Relaxed structures: Imma SiB3(010) on I-42d CuInSe2(101)

2 cells of SiB3(010) on 3 of CuInSe2(101), with [101] along [1-3-1]; the film is strained by +4.6% and +3.9% in the plane and −1.5% along its normal. The learned potential PET-MAD placed the film on the substrate, for up to three pairs of terminations. DFT then relaxed up to 6 Å on each side of the interface, with the rest of the substrate held and the rest of the film rigid, and the same atoms of each slab alone.

The interface (192 B, 30 Cu, 30 In, 60 Se and 64 Si atoms), relaxed in r2SCAN+rVV10:
376
Lattice="8.6791 6.4874 0 -8.6791 6.4874 0 0 0 64" pbc="T T F"
Se 1.609 2.059 6.902
Se -1.284 8.546 6.902
Se 4.502 8.546 6.902
Cu 0.001 0.68 7.676
Cu -2.892 7.167 7.676
Cu 2.894 7.167 7.676
Cu 0.295 3.376 8.27
Cu -2.598 9.863 8.27
Cu 3.188 9.863 8.27
Se -4.482 5.729 8.45
Se 1.304 5.729 8.45
Se 7.09 5.729 8.45
In -5.903 7.874 9.094
In -0.117 7.874 9.094
In 5.669 7.874 9.094
Se -1.355 3.284 9.908
Se -4.248 9.772 9.908
Se 1.538 9.772 9.908
In -2.915 5.309 10.498
In 2.871 5.309 10.498
In -0.022 11.796 10.498
Se -7.224 7.289 11.3
Se -1.438 7.289 11.3
Se 4.348 7.289 11.3
Cu 0 2.654 11.792
Cu -2.893 9.141 11.792
Cu 2.893 9.141 11.792
Se -4.514 4.598 12.439
Se 1.272 4.598 12.439
Se -1.621 11.085 12.439
Cu -5.786 6.542 13.086
Cu 0 6.542 13.086
Cu 5.786 6.542 13.086
Se -1.446 1.922 13.578
Se -4.34 8.409 13.578
Se 1.446 8.409 13.578
In -2.893 3.944 14.381
In 2.893 3.944 14.381
In 0 10.431 14.381
Se -7.058 5.888 15.029
Se -1.272 5.888 15.029
Se 4.514 5.888 15.029
In 0 1.345 15.676
In -2.893 7.833 15.676
In 2.893 7.833 15.676
Se -4.34 3.368 16.48
Se 1.446 3.368 16.48
Se -1.446 9.855 16.48
Cu -5.786 5.234 16.971
Cu 0 5.234 16.971
Cu 5.786 5.234 16.971
Se -4.514 7.178 17.618
Se 1.272 7.178 17.618
Se 7.058 7.178 17.618
Cu -2.893 2.635 18.265
Cu 2.893 2.635 18.265
Cu 0 9.123 18.265
Se -1.447 4.502 18.756
Se 4.34 4.502 18.756
Se 1.446 10.989 18.756
In 0 0.037 19.56
In -2.893 6.524 19.56
In 2.893 6.524 19.56
Se 1.621 1.981 20.207
Se -1.272 8.469 20.207
Se 4.514 8.469 20.207
In 0 3.926 20.855
In -2.893 10.413 20.855
In 2.893 10.413 20.855
Se -4.34 5.948 21.659
Se 1.447 5.948 21.659
Se 7.233 5.948 21.659
Cu -5.786 7.814 22.149
Cu 0 7.814 22.149
Cu 5.786 7.814 22.149
Se -1.621 3.271 22.797
Se 4.165 3.271 22.797
Se 1.272 9.759 22.797
Cu -2.893 5.216 23.444
Cu 2.893 5.216 23.444
Cu 0 11.703 23.444
Se -7.233 7.082 23.935
Se -1.446 7.082 23.935
Se 4.339 7.082 23.935
In 0 2.617 24.739
In -2.893 9.104 24.739
In 2.893 9.104 24.739
Se -4.165 4.561 25.386
Se 1.621 4.561 25.386
Se -1.272 11.049 25.386
In -5.786 6.506 26.034
In 0 6.506 26.034
In 5.786 6.506 26.034
Se -4.448 8.604 26.778
Se 1.464 8.561 26.832
Se -1.391 2.005 26.881
Cu 0.002 10.429 27.34
Cu -2.975 3.759 27.363
Cu 2.727 3.98 27.497
Se -1.674 5.739 27.794
Se 4.147 5.91 28.002
Se -7.221 5.746 28.062
Cu 0.489 1.378 28.192
Cu -2.967 7.646 28.403
Cu 3.108 8.049 28.572
Se -1.721 9.634 28.892
Se 1.622 3.039 29.43
Se -4.07 3.181 29.455
In 0.191 5.135 29.517
In -4.73 5.928 29.483
In 5.097 4.646 30.183
Se 1.543 7.18 30.162
In -0.182 8.956 30.856
Se 7.441 5.977 31.157
Se -1.69 5.376 31.385
Se 1.73 10.801 31.468
In 4.067 9.901 32.131
In 3.307 3.797 32.274
Se -5.311 7.465 32.593
Si -1.178 7.328 32.745
Se 3.488 7.291 32.665
Si -1.187 1.236 32.781
Si -0.962 3.667 32.819
Si -1.096 10.735 32.81
Si 1.135 4.092 33.748
Si 1.02 10.653 33.723
Si -3.264 7.377 33.823
Si 5.484 7.372 33.925
B 0.23 0.918 34.248
B 0.248 7.331 34.218
B -4.001 4.042 34.266
B -6.593 7.401 34.273
B 2.112 7.363 34.265
B -2.381 10.579 34.281
B -2.222 4.027 34.354
B 4.566 4.103 34.366
B -3.159 5.53 34.748
B -7.516 5.934 34.721
B 1.176 5.889 34.733
B 1.164 8.822 34.737
B 1.171 2.354 34.832
B 5.461 5.566 34.803
B -3.178 2.623 34.938
B -3.235 9.125 34.858
B -4.691 5.109 35.612
B -6.011 6.341 35.633
B -0.337 6.327 35.648
B 8.338 6.35 35.646
B -0.34 1.879 35.731
B 3.957 3.109 35.738
B -1.67 5.122 35.684
B 3.96 5.13 35.687
B 2.653 6.346 35.666
B -6.02 8.37 35.719
B -0.351 8.361 35.653
B 2.659 8.38 35.681
B -1.696 9.582 35.692
B 3.98 9.604 35.703
B -1.687 11.614 35.666
B -1.677 3.084 35.79
B -3.191 5.575 36.541
B -7.513 5.892 36.527
B 1.158 5.9 36.543
B 1.165 2.284 36.637
B 5.483 5.576 36.581
B 1.148 8.789 36.578
B -3.207 2.71 36.696
B -3.195 9.182 36.651
B 0.222 0.828 37.088
B 4.535 4.142 37.112
B -4.158 4.16 37.087
B -2.253 4.156 37.119
B -6.568 7.318 37.083
B 0.206 7.34 37.063
B 2.093 7.344 37.075
B -2.244 10.622 37.085
Si 1.153 4.101 37.575
Si -3.192 7.369 37.575
Si 5.48 7.381 37.598
Si 1.16 10.588 37.556
Si -5.201 4.597 38.784
Si -1.198 4.594 38.78
Si 3.478 4.597 38.784
Si -5.52 6.902 38.783
Si -0.84 6.903 38.782
Si 3.159 6.902 38.783
Si 7.839 6.903 38.782
Si -1.198 11.082 38.78
Si 1.151 4.111 39.977
Si -3.19 7.389 39.975
Si 5.489 7.388 39.975
Si 1.151 10.598 39.977
B 0.214 0.852 40.466
B -4.138 4.175 40.468
B -2.258 4.163 40.463
B 4.541 4.175 40.468
B -6.585 7.327 40.468
B 0.214 7.34 40.466
B 2.095 7.327 40.468
B -2.258 10.65 40.463
B 1.161 2.305 40.914
B -3.204 2.71 40.911
B 1.161 8.793 40.914
B -3.204 9.197 40.911
B -3.186 5.601 41.021
B 5.494 5.601 41.021
B -7.535 5.9 41.02
B 1.144 5.9 41.02
B -0.357 1.901 41.83
B -1.689 3.109 41.829
B 3.98 3.114 41.838
B -6.022 8.384 41.838
B -0.357 8.389 41.83
B 2.657 8.383 41.838
B -1.689 9.596 41.829
B 3.98 9.601 41.838
B -4.695 5.145 41.913
B -1.681 5.139 41.903
B 3.984 5.145 41.913
B -6.029 6.353 41.913
B -0.361 6.359 41.905
B 2.65 6.353 41.913
B 8.318 6.359 41.905
B -1.681 11.626 41.903
B 1.154 2.357 42.722
B -3.197 2.656 42.721
B 1.154 8.844 42.722
B -3.197 9.144 42.721
B -3.175 5.548 42.828
B 5.505 5.548 42.828
B -7.547 5.953 42.829
B 1.132 5.953 42.829
B 0.2 0.931 43.276
B -4.122 4.097 43.278
B -2.243 4.08 43.274
B 4.558 4.097 43.278
B -6.6 7.404 43.278
B 0.2 7.419 43.276
B 2.079 7.404 43.278
B -2.243 10.567 43.274
Si 1.149 4.146 43.763
Si -3.191 7.356 43.765
Si 5.488 7.356 43.765
Si 1.149 10.633 43.763
Si -0.862 1.353 44.962
Si -1.181 3.658 44.961
Si 3.499 3.659 44.96
Si -5.538 7.838 44.958
Si -0.862 7.84 44.962
Si 3.141 7.838 44.958
Si -1.181 10.145 44.961
Si 3.499 10.146 44.96
Si 1.149 4.145 46.153
Si -3.188 7.355 46.154
Si 5.491 7.355 46.154
Si 1.149 10.632 46.153
B 0.201 0.931 46.645
B -4.125 4.096 46.644
B -2.245 4.083 46.646
B 4.554 4.096 46.644
B -6.598 7.407 46.641
B 0.201 7.419 46.645
B 2.081 7.407 46.641
B -2.245 10.571 46.646
B -3.178 5.549 47.092
B 5.501 5.549 47.092
B -7.543 5.954 47.089
B 1.136 5.954 47.089
B 1.154 2.358 47.199
B -3.195 2.657 47.198
B 1.154 8.845 47.199
B -3.195 9.144 47.198
B -4.697 5.145 48.008
B -1.683 5.14 48.016
B 3.982 5.145 48.008
B -6.028 6.353 48.007
B -0.36 6.358 48.016
B 2.651 6.353 48.007
B 8.319 6.358 48.016
B -1.683 11.627 48.016
B -0.356 1.902 48.09
B -1.69 3.109 48.09
B 3.979 3.115 48.083
B -6.021 8.382 48.081
B -0.356 8.389 48.09
B 2.658 8.382 48.081
B -1.69 9.596 48.09
B 3.979 9.602 48.083
B -3.186 5.6 48.9
B 5.493 5.6 48.9
B -7.536 5.9 48.899
B 1.143 5.9 48.899
B 1.165 2.305 49.006
B -3.207 2.71 49.007
B 1.165 8.792 49.006
B -3.208 9.197 49.007
B 0.218 0.853 49.456
B -4.14 4.175 49.454
B -2.261 4.161 49.455
B 4.539 4.175 49.454
B -6.582 7.324 49.452
B 0.218 7.34 49.456
B 2.096 7.324 49.452
B -2.261 10.648 49.455
Si 1.148 4.112 49.943
Si -3.191 7.389 49.941
Si 5.488 7.389 49.941
Si 1.148 10.599 49.943
Si -5.201 4.597 51.14
Si -1.198 4.594 51.136
Si 3.478 4.597 51.14
Si -5.52 6.902 51.139
Si -0.84 6.903 51.138
Si 3.159 6.902 51.139
Si 7.839 6.903 51.138
Si -1.198 11.082 51.136
Si 1.149 4.104 52.316
Si -3.19 7.392 52.315
Si 5.489 7.392 52.315
Si 1.149 10.591 52.316
B 0.205 0.832 52.82
B -4.119 4.178 52.831
B -2.245 4.176 52.816
B 4.56 4.178 52.831
B -6.6 7.322 52.831
B 0.205 7.32 52.82
B 2.079 7.322 52.831
B -2.245 10.664 52.816
B 1.137 2.301 53.258
B -3.176 2.711 53.257
B 1.137 8.788 53.258
B -3.176 9.198 53.257
B -3.178 5.616 53.36
B 5.501 5.616 53.36
B -7.539 5.883 53.361
B 1.14 5.883 53.361
B -0.377 1.892 54.185
B -1.663 3.118 54.185
B 3.991 3.104 54.171
B -6.029 8.392 54.172
B -0.377 8.38 54.185
B 2.65 8.392 54.172
B -1.663 9.606 54.185
B 3.991 9.591 54.171
B -1.667 5.147 54.258
B -4.687 5.166 54.255
B 3.992 5.165 54.255
B -6.029 6.337 54.256
B -0.37 6.345 54.263
B 2.65 6.337 54.256
B 8.309 6.345 54.263
B -1.667 11.635 54.258
B 1.119 2.355 55.066
B -3.157 2.653 55.067
B 1.119 8.843 55.066
B -3.157 9.141 55.067
B -3.179 5.584 55.171
B 5.5 5.584 55.171
B -7.535 5.915 55.173
B 1.144 5.915 55.173
B 0.327 0.907 55.466
B -2.368 4.103 55.463
B 0.327 7.394 55.466
B -2.368 10.59 55.463
B -4.073 4.11 55.65
B 4.606 4.11 55.65
B -6.641 7.389 55.652
B 2.038 7.389 55.652
Si 1.356 4.123 56.062
Si -3.377 7.373 56.066
Si 5.302 7.373 56.066
Si 1.356 10.611 56.062
Si 3.295 3.652 57.119
Si -5.32 7.845 57.116
Si 3.359 7.845 57.116
Si 3.295 10.139 57.119

The strained slab of Imma SiB3(010) alone (192 B and 64 Si atoms), relaxed in r2SCAN+rVV10:
256
Lattice="8.6791 6.4874 0 -8.6791 6.4874 0 0 0 38.4" pbc="T T F"
Si -1.143 3.886 6.642
Si -1.145 10.371 6.638
Si -1.295 1.625 7.329
Si -1.3 8.11 7.322
Si -3.415 7.359 7.886
Si 5.259 7.359 7.894
Si 0.611 4.1 8.111
Si 0.606 10.588 8.114
B 0.219 0.939 8.52
B -2.18 4.105 8.491
B 0.213 7.426 8.517
B -2.176 10.59 8.492
B -6.691 7.403 8.609
B 1.983 7.402 8.604
B -3.9 4.102 8.753
B 4.782 4.098 8.754
B -3.159 5.609 8.96
B 5.522 5.604 8.964
B -7.572 5.919 8.955
B 1.104 5.92 8.952
B 1.168 2.371 9.082
B -3.14 2.604 9.066
B 1.166 8.858 9.079
B -3.134 9.088 9.066
B 2.657 6.339 9.846
B 4 3.085 9.945
B -4.695 5.144 9.877
B 3.984 5.141 9.878
B -1.67 5.16 9.909
B -6.022 6.34 9.853
B -0.346 6.363 9.921
B 8.332 6.363 9.921
B -6 8.381 9.94
B 2.677 8.381 9.934
B 3.995 9.575 9.945
B -1.669 11.644 9.913
B -0.329 1.909 10.001
B -1.66 3.123 9.998
B -0.328 8.394 10
B -1.657 9.608 10
B -3.19 5.605 10.78
B 5.489 5.604 10.783
B -7.508 5.897 10.784
B 1.173 5.897 10.781
B 1.196 2.304 10.897
B -3.175 2.704 10.889
B 1.197 8.789 10.895
B -3.173 9.189 10.891
B 0.25 0.848 11.339
B -4.136 4.158 11.329
B -2.251 4.172 11.336
B 4.545 4.156 11.33
B -6.547 7.326 11.32
B 0.251 7.334 11.339
B 2.135 7.325 11.317
B -2.25 10.658 11.337
Si 1.2 4.114 11.825
Si -3.181 7.387 11.821
Si 5.496 7.388 11.823
Si 1.2 10.597 11.824
Si -5.189 4.596 13.025
Si -1.187 4.594 13.021
Si 3.49 4.596 13.025
Si -5.508 6.901 13.024
Si -0.828 6.902 13.023
Si 3.171 6.901 13.024
Si 7.85 6.902 13.023
Si -1.187 11.081 13.021
Si 1.163 4.111 14.217
Si -3.179 7.388 14.215
Si 5.5 7.388 14.215
Si 1.163 10.598 14.217
B 0.226 0.852 14.706
B -4.127 4.175 14.708
B -2.246 4.162 14.704
B 4.553 4.175 14.708
B -6.573 7.327 14.709
B 0.226 7.339 14.706
B 2.106 7.327 14.709
B -2.246 10.65 14.704
B 1.173 2.305 15.155
B -3.192 2.71 15.152
B 1.173 8.792 15.155
B -3.192 9.197 15.152
B -3.174 5.601 15.262
B 5.505 5.601 15.262
B -7.523 5.9 15.261
B 1.156 5.9 15.261
B -0.345 1.901 16.071
B -1.677 3.108 16.069
B 3.991 3.114 16.078
B -1.67 5.138 16.144
B -0.349 6.358 16.145
B 8.33 6.358 16.145
B -6.011 8.383 16.078
B -0.345 8.388 16.071
B 2.668 8.383 16.078
B -1.677 9.596 16.069
B 3.991 9.601 16.078
B -1.67 11.626 16.144
B -4.683 5.145 16.153
B 3.996 5.145 16.153
B -6.018 6.352 16.153
B 2.661 6.352 16.153
B 1.166 2.356 16.963
B -3.185 2.656 16.962
B 1.166 8.844 16.963
B -3.185 9.143 16.962
B -3.163 5.548 17.069
B 5.516 5.548 17.069
B -7.535 5.953 17.069
B 1.144 5.953 17.069
B 0.212 0.931 17.517
B -4.11 4.096 17.519
B -2.231 4.079 17.515
B 4.569 4.096 17.519
B -6.589 7.404 17.518
B 0.212 7.418 17.517
B 2.09 7.404 17.518
B -2.231 10.567 17.515
Si 1.16 4.145 18.003
Si -3.18 7.355 18.005
Si 5.5 7.355 18.005
Si 1.16 10.632 18.003
Si -0.85 1.353 19.203
Si -1.169 3.657 19.202
Si 3.511 3.659 19.201
Si -5.526 7.838 19.198
Si -0.85 7.84 19.203
Si 3.153 7.838 19.198
Si -1.169 10.145 19.202
Si 3.511 10.146 19.201
Si 1.161 4.144 20.393
Si -3.177 7.354 20.395
Si 5.502 7.354 20.395
Si 1.161 10.632 20.393
B 0.213 0.931 20.886
B -4.113 4.096 20.884
B -2.233 4.083 20.887
B 4.565 4.096 20.884
B -6.586 7.406 20.882
B 0.213 7.418 20.886
B 2.093 7.406 20.882
B -2.233 10.57 20.887
B -3.166 5.549 21.333
B 5.513 5.549 21.333
B -7.532 5.953 21.33
B 1.147 5.953 21.33
B 1.166 2.357 21.44
B -3.184 2.656 21.439
B 1.166 8.845 21.44
B -3.184 9.144 21.439
B -4.685 5.144 22.249
B 3.994 5.144 22.249
B -6.017 6.352 22.247
B 2.662 6.352 22.247
B -0.344 1.901 22.331
B -1.678 3.108 22.331
B 3.99 3.115 22.323
B -1.671 5.139 22.256
B -0.348 6.357 22.256
B 8.331 6.357 22.256
B -6.009 8.382 22.322
B -0.344 8.389 22.331
B 2.67 8.382 22.322
B -1.678 9.596 22.331
B 3.99 9.602 22.323
B -1.671 11.627 22.256
B -3.174 5.6 23.141
B 5.505 5.6 23.141
B -7.524 5.899 23.139
B 1.155 5.899 23.139
B 1.177 2.304 23.247
B -3.196 2.709 23.247
B 1.177 8.791 23.247
B -3.196 9.196 23.247
B 0.23 0.852 23.697
B -4.128 4.174 23.695
B -2.249 4.16 23.696
B 4.551 4.174 23.695
B -6.571 7.323 23.693
B 0.23 7.34 23.697
B 2.108 7.323 23.693
B -2.249 10.648 23.696
Si 1.16 4.111 24.183
Si -3.179 7.389 24.181
Si 5.5 7.389 24.181
Si 1.16 10.599 24.183
Si -5.189 4.596 25.38
Si -1.187 4.594 25.376
Si 3.49 4.596 25.38
Si -5.508 6.901 25.38
Si -0.828 6.902 25.378
Si 3.171 6.901 25.38
Si 7.85 6.902 25.378
Si -1.187 11.081 25.376
Si 1.16 4.103 26.557
Si -3.179 7.392 26.556
Si 5.5 7.392 26.556
Si 1.16 10.591 26.557
B 0.217 0.832 27.061
B -4.107 4.177 27.072
B -2.233 4.176 27.056
B 4.572 4.177 27.072
B -6.589 7.321 27.072
B 0.217 7.319 27.061
B 2.09 7.321 27.072
B -2.233 10.663 27.056
B 1.149 2.3 27.498
B -3.164 2.71 27.497
B 1.149 8.788 27.498
B -3.164 9.198 27.497
B -3.166 5.616 27.6
B 5.513 5.616 27.6
B -7.528 5.883 27.602
B 1.151 5.883 27.602
B -0.365 1.892 28.426
B -1.652 3.118 28.425
B 4.003 3.103 28.412
B -6.018 8.391 28.413
B -0.365 8.379 28.426
B 2.662 8.391 28.413
B -1.651 9.605 28.425
B 4.003 9.591 28.412
B -1.656 5.147 28.499
B -4.675 5.165 28.496
B 4.004 5.165 28.496
B -6.018 6.337 28.497
B -0.358 6.345 28.504
B 2.661 6.337 28.497
B 8.321 6.345 28.504
B -1.656 11.634 28.499
B 1.131 2.355 29.307
B -3.145 2.653 29.307
B 1.131 8.842 29.307
B -3.145 9.14 29.307
B -3.167 5.583 29.411
B 5.512 5.583 29.411
B -7.523 5.914 29.413
B 1.156 5.914 29.413
B 0.339 0.906 29.707
B -2.356 4.102 29.704
B 0.339 7.394 29.707
B -2.356 10.59 29.704
B -4.062 4.109 29.89
B 4.617 4.109 29.89
B -6.629 7.389 29.893
B 2.05 7.389 29.893
Si 1.367 4.123 30.303
Si -3.365 7.372 30.307
Si 5.314 7.372 30.307
Si 1.367 10.61 30.303
Si 3.307 3.651 31.36
Si -5.308 7.845 31.357
Si 3.371 7.845 31.357
Si 3.307 10.139 31.36
